Relaxed surfaces of Na2BiSbS4 (P21/m)

Miller indices refer to the conventional cell with roughly a = 7.0 Å, b = 8.1 Å, c = 7.1 Å, beta = 109.0°. A slab's termination, or an adsorbate's site, needn't be the most stable one. Unless it was free, the lattice is the bulk crystal's, which may come from another functional.

A (10-1) slab (4 Bi, 8 Na, 16 S and 4 Sb atoms), relaxed in r2SCAN with the first 16 atoms held:
32
Lattice="8.1505 0 0 0 8.1489 0 0 0 23.5619" pbc="T T F"
S 0.185 0.139 10.434
S 3.891 0.139 10.434
Sb 2.038 1.873 10.387
Sb 6.113 2.375 10.413
S 4.26 4.109 10.367
S 7.966 4.109 10.367
Na 2.038 6.104 10.43
Na 6.113 6.292 10.371
S 6.113 2.198 13.128
Bi 0 0.174 13.259
Bi 4.075 0.174 13.259
S 2.038 2.103 13.26
Na 0 4.248 13.259
Na 4.075 4.248 13.259
S 6.113 6.392 13.259
S 2.038 6.298 13.391
Na 4.081 0.02 7.63
Na 8.145 0.02 7.63
S 6.113 6.051 7.559
S 6.113 2.153 7.701
Bi 4.101 4.186 7.706
Bi 8.125 4.186 7.706
S 2.038 6.003 7.673
S 2.038 2.063 7.78
Sb 6.113 6.628 15.895
S 4.304 0.204 15.973
S 7.921 0.204 15.973
Na 6.113 2.422 15.999
S 0.163 4.309 16.008
S 3.912 4.309 16.008
Sb 2.038 5.842 15.983
Na 2.038 2.181 16.074

A (121) slab (8 Bi, 16 Na, 32 S and 8 Sb atoms), relaxed in r2SCAN with the first 32 atoms held:
64
Lattice="11.4413 0 0 -0.2471 11.5228 0 0 0 23.8165" pbc="T T F"
Sb 8.499 0.175 10.291
S 8.299 8.545 10.301
Na 2.825 0.065 10.401
S 11.377 0.074 10.392
S 8.493 2.712 10.373
Na 5.597 2.879 10.468
Bi 11.318 2.879 10.468
Na 8.369 5.692 10.535
S 11.259 5.684 10.544
S 5.404 5.766 10.461
Bi 5.474 8.64 10.468
Na 11.194 8.64 10.468
S 5.543 11.514 10.474
S 2.702 3.045 10.563
Sb 2.696 5.582 10.645
S 2.648 8.735 10.634
S 2.702 5.667 13.182
Sb 2.654 8.819 13.171
Na 0 0 13.349
Bi 5.721 0 13.349
S 11.248 2.887 13.342
Bi -0.124 5.761 13.349
Na 5.597 5.761 13.349
S 5.533 8.718 13.273
Na 8.422 8.709 13.281
S 2.648 11.356 13.254
S 8.546 0.167 13.443
Na 2.772 2.814 13.416
S 5.662 2.805 13.424
S -0.054 8.636 13.355
Sb 8.54 2.704 13.526
S 8.493 5.856 13.515
Na 8.417 2.982 7.617
Na 5.391 11.486 7.644
S 2.755 0.227 7.681
S 5.388 2.857 7.69
S 2.719 5.748 7.725
Na 11.269 5.761 7.709
S 8.423 5.886 7.711
S 5.272 8.565 7.737
S 11.045 8.651 7.713
S 8.528 0.123 7.807
Bi 11.342 0.127 7.765
Sb 2.955 2.75 7.78
S 11.269 2.823 7.751
Bi 5.306 5.908 7.757
Sb 8.571 8.334 7.786
Na 2.474 8.607 7.758
Sb 2.643 0.129 16.037
S 8.511 2.756 16.01
Sb 8.221 6.068 16.03
S 0.209 0.022 16.127
S 5.77 0.055 16.066
S 2.842 2.652 16.135
Bi 5.697 2.752 16.052
S 0.078 5.837 16.08
Na 2.876 5.795 16.058
S 5.746 5.75 16.103
Bi 0.044 8.494 16.059
S 8.368 8.515 16.106
Na 5.523 8.64 16.108
S 2.631 8.654 16.091
Na -0.041 2.916 16.172
Na 8.374 11.419 16.199

A (110) slab (6 Bi, 12 Na, 24 S and 6 Sb atoms), relaxed in r2SCAN with the first 16 atoms held:
48
Lattice="7.1233 0 0 2.2637 10.4508 0 0 0 28.9746" pbc="T T F"
Na 8.223 6.873 12.512
Sb 3.722 1.468 12.735
S 2.405 4.332 12.717
S 6.982 9.585 12.683
S 5.845 5.845 13.792
S 1.278 0.511 13.927
Na 7.123 3.178 13.859
Bi 4.693 8.404 13.859
S 4.719 2.024 15.002
Sb 3.401 4.889 14.984
S 2.405 7.223 15.036
Na 8.288 9.935 15.207
Bi 2.43 1.131 16.41
S 1.328 3.786 16.357
Na 7.123 6.356 16.41
S 5.795 8.927 16.463
Na 1.004 0.475 7.538
S 4.647 8.511 7.542
S 6.908 3.16 7.616
Sb 5.871 5.483 7.71
S 3.691 4.855 8.686
S 8.027 10.028 8.734
Na 2.363 7.458 8.765
Bi 4.858 2.026 8.909
Sb 5.704 9.077 9.615
S 7.025 6.128 9.785
S 2.372 0.918 9.946
Na 1.201 3.582 10.017
S 5.821 2.548 11.302
Na 2.268 10.423 11.306
Bi 4.635 5.393 11.368
S 3.504 7.813 11.39
Na 6.05 2.801 17.597
S 4.756 5.513 17.66
Sb 3.797 7.806 17.731
S 0.195 0.238 17.881
S 3.73 1.838 18.793
Bi 2.499 4.176 19.076
Na 7.141 9.589 19.062
S 8.369 6.91 19.248
S 4.716 8.278 20.095
Sb 0.93 0.765 20.231
S 7.298 3.152 20.173
Na 5.971 5.705 20.201
Na 4.891 2.234 21.319
Bi 2.645 7.325 21.317
S 3.617 4.837 21.442
S 8.471 10.21 21.413

A (011) slab (4 Bi, 8 Na, 16 S and 4 Sb atoms), relaxed in r2SCAN with the first 16 atoms held:
32
Lattice="6.9219 0 0 -2.3295 10.5709 0 0 0 24.0181" pbc="T T F"
S 3.545 7.874 10.008
Na 0 0 10.073
S 1.047 2.697 10.139
Bi 2.296 5.285 10.073
Sb 5.626 3.578 11.205
S -0.018 6.46 11.206
S 4.61 1.253 11.301
Na 1.209 9.039 11.418
S 3.383 4.73 12.6
Bi 2.296 2.143 12.668
Na 4.592 7.429 12.668
S -1.121 10.128 12.736
Na 1.054 5.819 13.919
S -0.018 3.033 14.036
Sb 5.888 0.709 14.131
S 2.281 8.397 14.131
S 5.726 0.435 7.585
Na -0.162 3.064 7.63
S 1.096 5.668 7.635
Bi 2.554 8.676 7.711
S 0.225 9.228 8.697
Na 3.469 1.487 8.789
Sb -0.767 6.819 8.807
S 4.604 4.13 8.971
S 3.588 1.593 15.107
Na 4.592 4.326 15.105
Bi -0.215 9.624 15.162
S -1.382 7.1 15.292
S 0.034 0.271 16.341
Sb 3.292 7.574 16.266
Na 1.403 2.772 16.435
S 2.406 5.369 16.361
